Relaxed structures from a DFT study of these cases:
- Sn on In's site near the interface of amorphous HfO2 on amorphous In2O3
- Sn on In's site with added H near the interface of amorphous HfO2 on amorphous In2O3

They can include metastable forms and reference structures, such as a clean host or a free molecule. Learned potentials proposed many of the starting structures, and made any amorphous part.

A periodic cell (HHf40In51O158Sn, charge +4), relaxed in r2SCAN:
251
Lattice="11 0 0 0 11 0 0 0 26.2338" pbc="T T T"
O 10.919 9.513 0.038
Hf 5.427 5.454 0.131
O 9.546 7.198 0.306
Hf 7.769 8.213 0.273
O 5.847 9.493 0.306
O 10.969 4.575 0.504
In 9.827 0.229 0.648
O 1.12 0.869 0.566
O 3.826 6.481 0.594
In 1.754 5.727 0.724
O 7.739 0.91 0.792
O 2.76 3.704 0.986
O 2.797 9.738 1.13
In 5.768 0.367 1.446
In 0.809 2.876 1.365
In 4.303 8.34 1.376
O 3.845 1.323 1.639
O 8.731 9.431 1.752
O 9.954 1.968 1.923
O 6.687 7.509 1.933
In 10.729 8.415 1.945
In 7.985 2.835 2.003
O 5.657 4.68 1.951
O 1.492 7.347 2.142
In 2.179 0.194 2.474
In 4.287 3.147 2.649
O 6.159 2.074 2.743
O 8.436 4.713 2.84
O 1.166 4.845 2.956
O 0.253 10.266 3.158
O 1.43 2.007 3.293
In 6.75 5.871 3.276
O 5.686 10.231 3.346
O 4.216 7.593 3.364
In 7.445 9.047 3.381
In 10.241 5.314 3.587
O 10.045 7.44 3.744
In 2.398 6.538 3.822
In 10.38 1.435 3.926
O 8.344 1.985 4.205
O 3.668 4.476 4.202
O 2.749 10.62 4.537
In 6.446 0.928 4.631
In 1.736 3.606 4.67
O 7.223 7.403 4.688
O 4.438 1.918 4.843
O 10.578 3.468 4.848
In 4.258 9.082 4.824
O 7.92 10.306 5.039
In 0.893 9.684 5.106
O 6.606 4.797 5.193
O 2.299 8.11 5.397
O 1.509 5.591 5.628
In 8.437 3.496 5.655
O 9.283 5.517 5.7
In 9.176 7.579 5.66
O 10.771 0.549 5.759
In 4.96 3.669 5.787
In 3.284 0.8 6.253
O 5.128 10.549 6.315
O 6.713 2.306 6.379
O 2.035 2.613 6.535
In 6.425 6.395 6.54
O 4.756 7.692 6.482
O 10.489 8.955 6.542
In 9.053 10.577 6.721
In 10.899 4.957 6.955
In 2.788 6.721 7.034
O 7.696 8.043 7.252
O 4.522 4.967 7.405
O 9.711 3.194 7.512
In 0.397 1.64 7.552
O 1.931 10.851 7.66
In 5.85 9.15 7.751
In 6.091 1.277 8.091
O 4.06 1.713 8.125
O 1.702 5.041 8.178
O 10.323 6.583 8.197
O 7.5 5.404 8.347
O 7.498 10.735 8.283
O 10.22 0.14 8.408
In 2.99 3.495 8.5
In 0.575 9.315 8.592
O 1.976 7.7 8.718
In 8.532 7.231 9.014
O 5.629 7.47 9.08
O 4.898 10.411 9.295
O 1.449 2.214 9.384
O 6.573 2.838 9.352
In 8.585 3.67 9.38
In 5.734 5.237 9.411
In 2.849 0.471 9.647
In 0.759 6.059 9.731
O 9.704 8.924 9.749
H 3.049 7.687 10.008
In 8.858 10.968 10.01
O 4.154 4.154 10.175
O 10.302 4.552 10.166
O 1.481 10.095 10.404
O 5.623 10.044 10.525
O 9.334 1.948 10.605
O 7.698 7.479 10.994
O 3.409 7.631 10.952
Sn 5.544 8.055 11.009
In 0.311 2.894 11.074
In 5.412 2.606 11.176
O 3.662 1.47 11.298
O 7.472 4.267 11.32
O 0.412 7.215 11.426
O 1.652 4.805 11.464
O 5.521 6.09 11.496
In 9.549 8.297 11.827
In 1.799 8.758 11.925
O 6.772 1.324 12.036
In 3.594 5.349 11.975
O 8.675 10.266 12.03
In 8.332 2.71 12.446
In 7.459 5.929 12.597
O 0.896 1.614 12.737
O 10.206 3.701 12.887
In 0.105 5.555 12.853
O 5.759 8.718 12.908
O 4.543 3.617 12.984
In 2.898 2.241 13.122
In 6.764 10.539 13.052
O 9.318 6.747 13.249
O 0.092 9.058 13.252
O 3.087 9.085 13.486
In 10.05 10.777 13.673
O 9.21 1.589 14.009
O 3.742 6.139 13.95
O 1.626 3.873 14.144
O 7.164 3.347 14.206
O 6.474 5.95 14.421
O 3.655 0.954 14.562
Hf 0.106 2.61 14.563
O 0.658 6.33 14.721
Hf 4.438 8.055 14.664
O 8.839 9.274 14.666
Hf 5.417 4.181 14.84
In 2.181 10.422 14.806
O 6.847 0.305 15.023
O 0.437 0.508 15.14
Hf 10.399 7.939 15.219
Hf 2.372 5.454 15.459
O 6.203 8.398 15.519
Hf 7.941 2.135 15.682
O 9.648 3.543 15.681
O 1.167 8.791 15.7
O 3.585 3.823 15.835
O 3.819 9.694 16.048
Hf 4.892 0.587 16.21
O 9.097 6.43 16.155
O 3.365 7.135 16.234
O 5.889 2.527 16.281
Hf 7.078 6.79 16.366
O 0.925 2.433 16.546
Hf 8.025 9.933 16.463
O 9.132 0.681 16.559
O 5.724 5.258 16.654
O 9.899 9.022 16.952
Hf 9.343 4.7 17.299
O 1.78 5.032 17.336
Hf 0.1 0.8 17.416
Hf 2.322 8.508 17.361
O 6.272 10.727 17.43
O 8.032 3.158 17.528
O 3.596 1.111 17.593
Hf 2.565 3.096 17.641
O 7.461 8.311 17.647
O 1.405 10.331 17.91
Hf 6.257 3.952 18.05
O 0.754 7.424 18.097
O 7.623 5.594 18.237
O 4.399 3.399 18.52
O 10.617 4.445 18.749
O 8.523 10.213 18.822
O 1.475 1.65 18.926
O 10.045 1.548 19.01
Hf 10.124 8.589 18.965
Hf 6.561 9.64 19.111
O 3.18 8.999 19.192
Hf 2.907 0.109 19.4
Hf 1.241 5.794 19.352
O 5.808 7.842 19.513
O 2.124 3.858 19.605
O 3.178 6.222 19.6
O 9.022 7.235 19.866
O 4.96 10.732 19.86
Hf 0.215 2.917 20.129
O 6.109 4.469 20.084
Hf 7.125 6.398 20.252
O 10.551 9.961 20.345
Hf 8.935 0.545 20.418
Hf 4.08 3.64 20.498
O 7.205 1.773 20.566
O 0.46 7.477 20.589
Hf 4.025 7.617 20.589
O 3.646 1.673 20.776
O 7.178 10.215 21.048
O 0.3 4.921 21.151
O 1.973 10.693 21.225
O 9.58 2.46 21.326
O 8.439 5.119 21.28
Hf 5.624 0.749 21.511
O 5.473 6.603 21.63
Hf 7.472 3.453 21.822
Hf 0.875 9.082 21.81
O 3.192 4.693 21.945
Hf 9.883 6.532 21.854
O 1.079 2.447 21.981
O 7.816 7.563 22.001
O 5.376 2.839 22.113
O 2.764 7.985 22.116
O 9.293 0.118 22.38
O 10.015 8.517 22.67
O 4.276 10.886 22.721
Hf 2.495 1.052 22.812
Hf 8.037 9.548 22.902
Hf 1.31 4.434 23.007
O 6.516 4.73 23.237
O 0.567 6.425 23.225
Hf 10.237 1.753 23.282
O 6.781 0.278 23.517
O 8.221 2.704 23.484
Hf 4.455 4.361 23.545
Hf 6.612 6.738 23.471
O 6.194 8.77 23.695
O 0.831 0.543 23.799
O 3.002 2.799 23.795
O 9.095 6.284 23.928
O 1.181 8.982 23.885
O 10.759 3.634 24.021
Hf 2.659 7.274 24.101
O 4.683 6.333 24.193
O 2.532 5.209 24.437
Hf 5.064 10.287 24.539
Hf 10.474 7.861 24.722
O 3.172 0.419 24.846
O 8.613 9.049 24.834
O 9.376 1.092 25.035
O 3.553 8.884 24.986
Hf 7.449 1.751 25.097
In 9.427 4.729 25.345
O 4.988 3.777 25.433
O 5.516 1.086 25.611
O 6.895 6.593 25.598
O 1.264 7.279 25.63
Hf 1.803 10.117 25.563
In 3.554 2.212 25.868
O 7.884 3.546 26.146

A periodic cell (HHf40In51O158Sn, charge +4), relaxed in r2SCAN:
251
Lattice="11 0 0 0 11 0 0 0 26.2338" pbc="T T T"
O 10.915 9.508 0.025
Hf 5.419 5.451 0.141
O 9.55 7.194 0.295
Hf 7.772 8.208 0.268
O 5.852 9.488 0.286
O 10.99 4.58 0.481
In 9.84 0.234 0.643
O 1.122 0.86 0.559
O 3.829 6.492 0.602
In 1.756 5.747 0.717
O 7.743 0.91 0.787
O 2.77 3.708 0.974
O 2.813 9.722 1.118
In 5.77 0.36 1.434
In 0.821 2.882 1.358
In 4.334 8.34 1.409
O 3.845 1.315 1.623
O 8.711 9.423 1.745
O 9.957 1.982 1.901
O 6.66 7.5 1.923
In 10.703 8.415 1.948
In 7.981 2.839 2.001
O 5.654 4.676 1.954
O 1.464 7.35 2.145
In 2.179 0.183 2.461
In 4.276 3.14 2.638
O 6.149 2.071 2.726
O 8.431 4.724 2.822
O 1.157 4.847 2.947
O 0.235 10.275 3.134
O 1.439 2.007 3.278
In 6.74 5.866 3.291
O 5.671 10.215 3.324
O 4.203 7.58 3.389
In 7.432 9.028 3.383
In 10.232 5.328 3.589
O 9.982 7.454 3.745
In 2.375 6.541 3.823
In 10.38 1.443 3.904
O 8.336 1.991 4.178
O 3.664 4.448 4.204
O 2.73 10.617 4.528
In 6.442 0.925 4.608
In 1.725 3.606 4.666
O 7.167 7.4 4.706
O 10.573 3.458 4.83
O 4.457 1.882 4.852
In 4.234 9.069 4.85
O 7.88 10.316 5.026
In 0.855 9.696 5.093
O 6.601 4.782 5.2
O 2.255 8.124 5.377
In 8.433 3.488 5.645
O 1.479 5.598 5.614
O 10.745 0.555 5.739
O 9.278 5.502 5.673
In 9.117 7.558 5.69
In 4.958 3.642 5.786
In 3.278 0.784 6.254
O 6.734 2.273 6.385
O 5.078 10.489 6.351
O 2.051 2.614 6.526
O 4.685 7.655 6.534
O 10.422 8.969 6.513
In 6.353 6.352 6.587
In 9.005 10.596 6.702
In 10.88 4.965 6.958
In 2.713 6.773 7.041
O 7.616 8.018 7.27
O 4.581 4.897 7.433
In 0.396 1.651 7.526
O 9.709 3.192 7.494
O 1.89 10.867 7.639
In 5.77 9.114 7.828
In 6.089 1.296 8.113
O 4.057 1.69 8.144
O 1.722 5.052 8.153
O 10.237 6.561 8.187
O 7.447 10.72 8.313
O 10.182 0.169 8.368
O 7.489 5.381 8.366
In 3.011 3.505 8.5
In 0.507 9.339 8.555
O 1.821 7.731 8.655
In 8.462 7.238 9.045
O 5.635 7.442 9.174
O 1.454 2.216 9.369
O 6.573 2.816 9.43
In 8.615 3.687 9.373
O 4.805 10.366 9.366
In 5.77 5.172 9.496
In 2.807 0.457 9.632
In 0.765 6.088 9.685
O 9.656 8.94 9.717
In 8.848 10.992 9.977
O 10.367 4.534 10.11
O 4.149 4.112 10.214
O 1.406 10.115 10.398
O 9.345 1.955 10.598
O 5.332 9.99 10.691
In 0.325 2.904 11.064
O 7.694 7.524 11.065
Sn 5.409 7.982 11.114
In 5.333 2.508 11.209
O 7.619 4.335 11.288
O 3.575 1.405 11.36
O 0.351 7.184 11.386
O 3.434 7.45 11.375
O 1.656 4.762 11.508
O 5.604 6.008 11.563
In 9.559 8.32 11.805
In 1.812 8.667 11.779
O 6.771 1.286 12.044
In 3.596 5.381 12.007
O 8.756 10.312 11.994
In 8.314 2.717 12.415
In 7.538 5.943 12.618
O 0.816 1.572 12.758
In 0.112 5.557 12.832
O 10.205 3.713 12.885
O 4.522 3.592 12.992
O 5.711 8.787 13.02
H 3.77 9.895 12.96
In 6.931 10.506 13.107
In 2.845 2.269 13.153
O 0.152 9.063 13.202
O 9.376 6.818 13.308
O 3.112 9.34 13.414
In 10.228 10.888 13.488
O 9.186 1.595 13.992
O 3.928 6.042 14.101
O 7.13 3.416 14.161
O 1.624 3.848 14.182
O 6.615 6.023 14.478
O 3.634 0.995 14.595
Hf 0.066 2.639 14.584
O 8.846 9.378 14.599
O 0.73 6.371 14.658
Hf 5.393 4.302 14.81
Hf 4.544 8.074 14.79
O 6.852 0.355 15.039
In 2.182 10.509 15.001
Hf 10.435 7.998 15.119
O 0.401 0.535 15.158
Hf 2.389 5.465 15.482
Hf 7.929 2.212 15.641
O 9.627 3.615 15.646
O 1.254 8.746 15.621
O 6.238 8.4 15.681
O 3.593 3.84 15.865
O 3.916 9.707 15.978
Hf 4.938 0.653 16.202
O 9.214 6.49 16.193
O 5.901 2.576 16.278
O 3.366 7.162 16.28
Hf 7.185 6.792 16.414
Hf 8.086 10.03 16.429
O 9.11 0.789 16.564
O 0.877 2.446 16.579
O 5.739 5.319 16.658
O 10.028 9.246 16.853
Hf 9.386 4.717 17.311
O 1.748 5.049 17.334
Hf 0.08 0.778 17.413
Hf 2.251 8.459 17.407
O 6.266 10.688 17.407
O 8.042 3.204 17.51
O 3.644 1.15 17.597
Hf 2.558 3.106 17.643
O 7.756 8.34 17.677
O 1.554 10.394 17.726
Hf 6.255 3.984 18.027
O 0.66 7.452 18.117
O 7.658 5.617 18.223
O 4.396 3.44 18.513
O 10.62 4.437 18.779
Hf 9.925 8.594 18.83
O 8.504 10.313 18.781
O 1.483 1.629 18.925
O 10.058 1.552 19.02
Hf 6.573 9.642 19.092
O 3.147 9.011 19.184
Hf 2.926 0.114 19.373
Hf 1.214 5.798 19.393
O 5.832 7.817 19.401
O 2.128 3.858 19.605
O 3.148 6.27 19.555
O 9.021 7.203 19.893
O 4.971 10.693 19.86
Hf 0.232 2.899 20.14
O 6.121 4.466 20.075
O 10.545 9.882 20.215
Hf 7.125 6.391 20.27
Hf 8.935 0.562 20.412
Hf 4.094 3.619 20.497
O 7.208 1.759 20.559
O 0.492 7.385 20.648
Hf 4.036 7.636 20.551
O 3.668 1.654 20.751
O 7.198 10.192 21.024
O 0.304 4.877 21.176
O 1.949 10.696 21.195
O 9.582 2.45 21.331
O 8.447 5.097 21.27
Hf 5.634 0.729 21.518
O 5.48 6.649 21.596
Hf 0.861 9.056 21.748
Hf 7.476 3.44 21.815
O 3.207 4.688 21.932
Hf 9.89 6.504 21.858
O 1.087 2.421 21.982
O 7.818 7.545 22.007
O 5.383 2.817 22.111
O 2.777 7.984 22.08
O 9.336 0.082 22.348
O 10.021 8.498 22.646
O 4.269 10.868 22.706
Hf 2.486 1.023 22.81
Hf 8.049 9.531 22.886
Hf 1.319 4.406 23.022
O 6.504 4.737 23.196
Hf 10.238 1.733 23.284
O 0.563 6.391 23.257
O 6.782 0.273 23.476
O 8.22 2.698 23.481
Hf 4.456 4.352 23.544
Hf 6.613 6.737 23.481
O 6.198 8.767 23.677
O 0.832 0.538 23.815
O 2.997 2.788 23.783
O 1.181 8.976 23.841
O 9.088 6.271 23.926
O 10.765 3.606 24.026
Hf 2.66 7.271 24.067
O 4.683 6.331 24.171
O 2.546 5.203 24.434
Hf 5.062 10.272 24.529
Hf 10.483 7.853 24.708
O 3.173 0.403 24.841
O 8.61 9.027 24.815
O 3.557 8.877 24.948
O 9.362 1.059 25.016
Hf 7.448 1.747 25.095
In 9.435 4.724 25.342
O 4.995 3.772 25.43
O 5.52 1.076 25.59
O 6.889 6.583 25.597
O 1.289 7.312 25.621
Hf 1.806 10.086 25.552
In 3.552 2.201 25.859
O 7.893 3.535 26.136

A periodic cell (HHf40In51O158Sn, charge +4), relaxed in r2SCAN:
251
Lattice="11 0 0 0 11 0 0 0 26.2338" pbc="T T T"
O 10.916 9.513 0.033
Hf 5.444 5.449 0.136
O 9.548 7.193 0.295
Hf 7.772 8.214 0.263
O 5.85 9.491 0.306
O 10.975 4.575 0.504
In 9.826 0.23 0.633
O 1.125 0.86 0.567
O 3.84 6.47 0.602
In 1.763 5.725 0.689
O 7.74 0.913 0.785
O 2.763 3.698 0.978
O 2.801 9.727 1.128
In 5.774 0.364 1.444
In 0.815 2.871 1.36
In 4.311 8.335 1.372
O 3.849 1.312 1.635
O 8.732 9.428 1.747
O 9.959 1.963 1.91
O 6.696 7.492 1.926
In 10.729 8.413 1.937
In 7.99 2.834 2.003
O 5.672 4.674 1.953
O 1.487 7.337 2.125
In 2.189 0.181 2.476
In 4.289 3.142 2.629
O 6.162 2.073 2.74
O 8.442 4.7 2.873
O 1.18 4.843 2.955
O 0.266 10.25 3.166
O 1.442 1.995 3.285
In 6.752 5.866 3.289
O 5.696 10.223 3.347
O 4.227 7.586 3.363
In 7.444 9.028 3.37
In 10.257 5.32 3.59
O 10.04 7.445 3.741
In 2.405 6.527 3.794
In 10.391 1.411 3.907
O 8.352 1.952 4.193
O 3.676 4.456 4.187
O 2.762 10.592 4.543
In 6.461 0.911 4.623
In 1.733 3.591 4.663
O 7.203 7.397 4.698
O 4.457 1.881 4.843
O 10.569 3.454 4.801
In 4.281 9.059 4.843
O 7.925 10.271 5.046
In 0.912 9.66 5.114
O 6.639 4.778 5.202
O 2.324 8.066 5.4
In 8.47 3.494 5.621
O 1.507 5.558 5.627
In 9.147 7.599 5.645
O 10.784 0.545 5.749
O 9.32 5.536 5.728
In 4.982 3.641 5.754
In 3.296 0.784 6.253
O 5.131 10.515 6.346
O 6.745 2.28 6.374
O 2.064 2.616 6.528
O 4.794 7.667 6.506
In 6.437 6.333 6.605
O 10.487 8.958 6.55
In 9.054 10.604 6.71
In 10.919 5.001 6.999
In 2.902 6.597 6.956
O 4.507 4.952 7.329
O 7.709 7.997 7.279
In 0.417 1.66 7.53
O 9.746 3.204 7.474
O 1.909 10.849 7.641
In 5.87 9.113 7.794
In 6.096 1.259 8.078
O 4.071 1.7 8.13
O 1.774 5.086 8.198
O 10.428 6.636 8.265
O 7.485 10.703 8.296
O 10.193 0.196 8.397
O 7.543 5.374 8.352
In 3.054 3.511 8.506
O 2.037 7.755 8.597
In 0.513 9.365 8.571
In 8.587 7.22 9.037
O 5.657 7.442 9.152
In 8.621 3.61 9.343
H 2.703 7.954 9.284
O 4.846 10.37 9.294
O 1.476 2.22 9.366
O 6.604 2.779 9.382
In 2.84 0.463 9.632
In 5.923 5.221 9.628
O 9.722 8.965 9.741
In 0.807 5.98 9.798
In 8.835 10.971 10.014
O 10.359 4.472 10.074
O 4.224 4.176 10.174
O 1.546 9.998 10.353
O 9.34 1.933 10.616
O 5.471 10.02 10.583
O 7.807 7.427 11
In 0.323 2.865 11.076
O 3.383 7.455 11.095
Sn 5.362 8.033 11.067
In 5.358 2.541 11.174
O 3.595 1.466 11.306
O 7.534 4.331 11.256
O 0.411 7.179 11.423
O 1.667 4.753 11.496
O 5.598 6.089 11.602
In 9.589 8.305 11.828
In 1.861 8.684 11.916
O 6.77 1.302 12.007
In 3.606 5.405 11.98
O 8.685 10.266 12.026
In 8.304 2.726 12.419
In 7.543 5.969 12.617
O 0.876 1.613 12.749
O 10.185 3.716 12.864
In 0.138 5.54 12.905
O 5.78 8.707 12.934
O 4.527 3.613 12.964
In 2.872 2.278 13.143
In 6.79 10.522 13.056
O 0.136 9.09 13.216
O 9.389 6.792 13.321
O 3.108 9.083 13.508
In 10.076 10.802 13.642
O 9.192 1.602 13.99
O 3.878 6.06 14.045
O 7.123 3.343 14.158
O 1.589 3.897 14.162
O 6.606 5.939 14.461
O 3.632 0.971 14.563
Hf 0.073 2.62 14.571
O 0.719 6.377 14.725
Hf 4.445 8.072 14.7
O 8.853 9.308 14.655
Hf 5.399 4.243 14.808
In 2.174 10.432 14.788
O 6.833 0.319 15.016
O 0.428 0.526 15.144
Hf 10.401 7.954 15.21
Hf 2.394 5.463 15.49
O 6.206 8.407 15.545
Hf 7.915 2.161 15.656
O 9.617 3.578 15.656
O 1.16 8.822 15.696
O 3.574 3.811 15.835
O 3.818 9.715 16.055
Hf 4.882 0.61 16.203
O 9.137 6.459 16.191
O 5.877 2.556 16.265
O 3.345 7.163 16.25
Hf 7.098 6.799 16.377
O 9.113 0.721 16.55
Hf 8.029 9.964 16.454
O 0.886 2.455 16.556
O 5.695 5.299 16.649
O 9.913 9.085 16.942
Hf 9.341 4.708 17.301
Hf 0.078 0.804 17.412
O 1.782 5.04 17.351
Hf 2.299 8.535 17.364
O 6.263 10.739 17.421
O 8.013 3.179 17.511
O 3.59 1.127 17.594
Hf 2.551 3.094 17.644
O 7.505 8.335 17.652
O 1.405 10.355 17.911
Hf 6.234 3.974 18.025
O 0.738 7.439 18.096
O 7.616 5.607 18.225
O 4.385 3.414 18.518
O 10.612 4.455 18.753
O 8.515 10.246 18.816
O 1.465 1.661 18.926
Hf 10.095 8.6 18.946
O 10.035 1.564 19.011
Hf 6.559 9.654 19.1
O 3.167 9.011 19.195
Hf 2.899 0.122 19.398
Hf 1.234 5.806 19.355
O 5.806 7.85 19.49
O 2.116 3.866 19.612
O 3.174 6.226 19.605
O 9.016 7.237 19.866
O 4.954 10.74 19.855
Hf 0.21 2.927 20.13
O 6.101 4.48 20.071
Hf 7.118 6.406 20.245
O 10.542 9.961 20.33
Hf 8.928 0.559 20.417
Hf 4.073 3.656 20.496
O 7.2 1.781 20.568
O 0.455 7.476 20.589
Hf 4.023 7.632 20.576
O 3.643 1.684 20.772
O 7.172 10.222 21.044
O 0.292 4.927 21.156
O 1.962 10.708 21.223
O 9.573 2.472 21.328
O 8.431 5.127 21.275
Hf 5.615 0.759 21.503
O 5.472 6.619 21.619
Hf 7.466 3.462 21.818
Hf 9.877 6.537 21.848
Hf 0.868 9.088 21.796
O 1.074 2.456 21.984
O 3.188 4.704 21.953
O 7.812 7.572 21.998
O 5.37 2.851 22.11
O 2.764 7.997 22.104
O 9.294 0.124 22.376
O 10.013 8.523 22.664
O 4.273 10.893 22.718
Hf 2.486 1.056 22.811
Hf 8.035 9.555 22.895
Hf 1.305 4.441 23.01
O 6.509 4.738 23.234
O 0.571 6.435 23.224
Hf 10.233 1.763 23.279
O 6.78 0.285 23.516
O 8.214 2.715 23.483
Hf 4.451 4.364 23.547
Hf 6.603 6.746 23.46
O 6.193 8.777 23.692
O 0.825 0.556 23.803
O 3 2.803 23.797
O 9.099 6.289 23.921
O 1.18 8.994 23.871
O 10.754 3.642 24.023
Hf 2.659 7.281 24.083
O 4.674 6.34 24.181
O 2.521 5.214 24.452
Hf 5.062 10.291 24.532
Hf 10.476 7.866 24.71
O 3.169 0.415 24.843
O 8.614 9.054 24.829
O 9.37 1.101 25.029
O 3.556 8.884 24.977
Hf 7.444 1.759 25.093
In 9.427 4.741 25.348
O 4.991 3.778 25.435
O 5.513 1.087 25.609
O 6.894 6.598 25.586
O 1.272 7.301 25.623
Hf 1.804 10.109 25.562
In 3.555 2.207 25.863
O 7.882 3.558 26.15

A periodic cell (HHf40In51O158Sn, charge +3, net moment 1 μB), relaxed in r2SCAN:
251
Lattice="11 0 0 0 11 0 0 0 26.2338" pbc="T T T"
O 7.81 3.679 0.003
O 10.883 9.514 0.018
Hf 7.728 8.137 0.224
Hf 5.714 5.414 0.35
O 9.547 7.154 0.264
O 5.836 9.435 0.322
O 0.005 4.585 0.447
In 1.857 5.669 0.501
O 3.988 6.36 0.517
In 9.828 0.248 0.636
O 1.07 0.854 0.586
O 7.737 0.907 0.761
O 2.744 3.672 1.012
O 2.754 9.697 1.117
In 4.215 8.256 1.287
In 5.75 0.32 1.426
In 0.783 2.911 1.416
O 3.811 1.266 1.621
O 6.671 7.074 1.661
O 8.689 9.351 1.68
O 9.927 1.994 1.916
In 10.764 8.314 1.866
O 1.566 7.231 2.025
In 7.945 2.836 2.064
O 5.651 4.542 2.138
In 2.146 0.16 2.464
O 6.136 1.979 2.704
In 4.228 3.045 2.722
O 1.057 4.756 2.942
O 0.235 10.173 3.079
O 8.297 4.626 3.197
O 1.404 1.953 3.313
O 4.295 7.492 3.301
In 7.51 9.124 3.329
O 5.674 10.167 3.311
In 6.534 5.906 3.461
In 10.205 5.344 3.651
In 2.425 6.401 3.713
O 10.088 7.472 3.762
In 10.347 1.411 3.923
O 8.307 1.891 4.14
O 3.556 4.486 4.206
O 7.167 7.543 4.546
O 2.723 10.518 4.522
In 6.399 0.895 4.596
O 4.37 1.942 4.692
In 1.622 3.588 4.679
O 10.471 3.416 4.821
In 4.287 9.009 4.78
In 0.836 9.518 5
O 7.924 10.296 5.017
O 2.297 7.983 5.253
In 8.328 3.589 5.435
O 6.448 4.955 5.413
O 1.319 5.56 5.59
In 8.984 7.562 5.639
O 10.805 0.453 5.707
O 9.256 5.527 5.735
In 4.852 3.633 5.835
In 3.226 0.822 6.149
O 6.736 2.37 6.241
O 5.157 10.663 6.244
O 1.905 2.575 6.492
O 10.45 8.875 6.526
O 4.688 7.834 6.557
In 9.078 10.585 6.657
In 2.736 6.61 6.88
In 10.799 4.942 7.019
In 6.094 6.28 7.072
O 7.612 7.856 7.248
O 4.259 5.11 7.26
In 0.358 1.618 7.524
O 9.681 3.113 7.463
O 4.237 2.223 7.55
O 1.94 10.866 7.652
In 5.83 9.268 7.78
In 6.062 1.299 7.871
O 7.492 10.739 8.122
O 1.628 5.061 8.163
O 10.187 0.121 8.406
O 10.262 6.523 8.356
In 2.973 3.562 8.521
In 0.4 9.275 8.55
O 7.34 5.173 8.601
O 1.945 7.724 8.574
In 8.389 7.118 9.069
O 5.797 7.624 9.088
O 4.789 10.866 9.109
H 2.648 7.936 9.222
In 8.681 3.459 9.334
O 1.484 2.165 9.379
In 2.664 0.362 9.624
O 6.615 2.39 9.596
O 9.604 8.864 9.69
In 0.733 5.913 9.813
O 10.397 4.325 10.05
In 8.716 10.838 9.971
In 6.004 4.5 10.103
O 4.019 4.21 10.174
O 1.404 9.902 10.367
O 6.352 9.95 10.613
O 9.3 1.8 10.652
In 5.521 0.976 10.913
Sn 5.606 7.965 11.047
In 0.318 2.806 11.125
O 7.793 7.392 11.106
O 3.551 7.552 11.065
O 3.55 1.219 11.338
O 7.735 4.265 11.322
O 0.477 7.151 11.439
O 1.643 4.739 11.529
O 5.662 5.994 11.615
In 9.668 8.256 11.788
In 3.616 5.425 11.947
In 1.948 8.636 11.924
O 8.863 10.219 12.024
O 6.788 1.069 12.456
In 8.255 2.596 12.459
In 7.589 5.896 12.704
O 0.945 1.572 12.778
O 10.196 3.664 12.878
In 0.174 5.493 12.967
O 5.802 8.63 12.958
In 2.986 2.311 13.09
O 4.471 3.736 13.091
O 9.427 6.782 13.324
O 0.177 9.036 13.253
In 7.133 10.196 13.377
O 3.148 9.185 13.501
In 10.271 10.868 13.52
O 9.242 1.572 14.037
O 3.75 6.221 13.983
O 7.2 3.414 14.194
O 1.587 3.94 14.187
O 6.543 5.989 14.48
O 3.671 1.051 14.601
Hf 0.111 2.638 14.602
O 8.831 9.419 14.642
Hf 4.454 8.106 14.664
Hf 5.418 4.231 14.828
O 0.69 6.398 14.789
In 2.23 10.505 14.811
O 6.899 0.349 15.169
O 0.466 0.55 15.171
Hf 10.435 8.012 15.183
Hf 2.414 5.515 15.492
O 6.234 8.48 15.529
Hf 7.955 2.19 15.68
O 9.669 3.614 15.673
O 1.2 8.865 15.684
O 3.589 3.881 15.885
O 3.845 9.762 16.067
Hf 4.92 0.638 16.229
O 9.11 6.509 16.169
O 5.9 2.597 16.278
O 3.39 7.198 16.271
Hf 7.088 6.862 16.394
Hf 8.076 10.049 16.542
O 9.168 0.793 16.625
O 0.933 2.491 16.575
O 5.707 5.342 16.68
O 9.943 9.117 16.922
Hf 9.358 4.767 17.288
Hf 2.324 8.573 17.35
Hf 0.119 0.861 17.445
O 1.785 5.088 17.362
O 8.039 3.235 17.512
O 6.272 10.787 17.506
O 3.625 1.168 17.623
Hf 2.582 3.16 17.663
O 7.534 8.385 17.668
O 1.417 10.394 17.926
Hf 6.252 4.013 18.035
O 0.752 7.483 18.074
O 7.635 5.652 18.234
O 4.408 3.453 18.551
O 10.617 4.501 18.753
O 8.543 10.29 18.825
O 1.491 1.714 18.95
Hf 10.125 8.643 18.941
O 10.062 1.614 19.047
Hf 6.578 9.69 19.143
O 3.186 9.076 19.167
Hf 1.239 5.852 19.34
Hf 2.923 0.177 19.407
O 5.81 7.886 19.429
O 2.134 3.923 19.631
O 3.169 6.289 19.578
O 9.029 7.296 19.864
O 4.962 10.747 19.922
Hf 0.225 2.982 20.145
O 6.134 4.502 20.085
Hf 7.139 6.443 20.215
O 10.556 10.014 20.326
Hf 8.947 0.61 20.441
Hf 4.101 3.703 20.532
Hf 4.025 7.702 20.521
O 7.215 1.829 20.597
O 0.459 7.532 20.553
O 3.673 1.734 20.783
O 7.205 10.277 21.062
O 0.29 4.97 21.158
O 1.966 10.779 21.231
O 8.444 5.173 21.264
O 9.584 2.52 21.357
Hf 5.633 0.811 21.537
O 5.473 6.661 21.505
Hf 7.466 3.524 21.839
Hf 9.898 6.576 21.836
Hf 0.876 9.144 21.773
O 1.097 2.512 21.991
O 3.197 4.74 21.985
O 7.807 7.611 22
O 2.776 8.112 22.042
O 5.381 2.887 22.145
O 9.312 0.168 22.398
O 10.02 8.56 22.642
O 4.274 10.963 22.748
Hf 2.487 1.11 22.834
Hf 8.056 9.588 22.904
Hf 1.323 4.486 23.006
O 0.695 6.522 23.142
O 6.471 4.818 23.197
Hf 10.236 1.825 23.302
Hf 6.46 6.84 23.369
O 6.797 0.357 23.544
O 8.213 2.82 23.536
Hf 4.451 4.424 23.62
O 6.166 8.871 23.641
O 0.823 0.631 23.828
O 3.016 2.848 23.826
O 1.171 9.075 23.843
O 9.275 6.294 23.892
O 4.54 6.47 23.929
O 10.77 3.698 24.011
Hf 2.629 7.34 24.002
O 2.494 5.249 24.515
Hf 5.037 10.333 24.541
Hf 10.483 7.896 24.685
O 8.599 9.031 24.811
O 3.153 0.458 24.873
O 9.366 1.176 25.048
O 3.537 8.923 24.963
Hf 7.433 1.801 25.11
In 9.425 4.779 25.354
O 6.9 6.586 25.393
O 5.028 3.868 25.496
O 5.504 1.114 25.625
O 1.281 7.363 25.596
Hf 1.777 10.144 25.56
In 3.582 2.255 25.889
